Relaxed structures from a DFT study of the gas-phase protolysis MoCl5 + (CH3)2NNH2 → Mo(CH3N(CH3)NH)Cl4 + HCl

They can include metastable forms and fragments. Learned potentials proposed many of the starting structures.

A free molecule (2 C, 4 Cl, 7 H, 1 Mo and 2 N atoms, doublet), relaxed in ωB97X-D3(BJ):
16
pbc="F F F"
Mo 1.07 -0.617 -1.137
C -0.461 1.564 0.467
H -0.263 2.091 -0.472
H -1.465 1.81 0.851
H 0.305 1.844 1.201
N -0.366 0.114 0.24
C -0.712 -0.701 1.415
H 0.014 -0.477 2.208
H -1.733 -0.455 1.748
H -0.638 -1.76 1.146
N -0.772 -0.378 -0.985
H -1.623 -0.095 -1.455
Cl 0.814 -1.376 -3.284
Cl 1.402 -2.79 -0.478
Cl 1.823 1.358 -2.042
Cl 2.603 -0.131 0.577

The reactants' complex (2 C, 5 Cl, 8 H, 1 Mo and 2 N atoms, doublet), relaxed in ωB97X-D3(BJ):
18
pbc="F F F"
Mo 1.63 0.18 0.287
Cl 3.9 -0.082 0.294
Cl 1.343 -1.057 2.233
Cl 1.702 -1.666 -1.124
Cl 2.127 2.005 1.734
Cl 1.678 1.75 -1.427
C -1.277 -1.242 0.46
H -2.357 -1.032 0.426
H -0.934 -1.416 1.483
H -1.039 -2.128 -0.142
N -0.536 -0.114 -0.137
C -1.102 0.225 -1.457
H -0.862 -0.611 -2.126
H -2.193 0.346 -1.369
H -0.629 1.13 -1.847
N -0.313 0.975 0.718
H -0.506 1.888 0.318
H -0.631 0.85 1.674
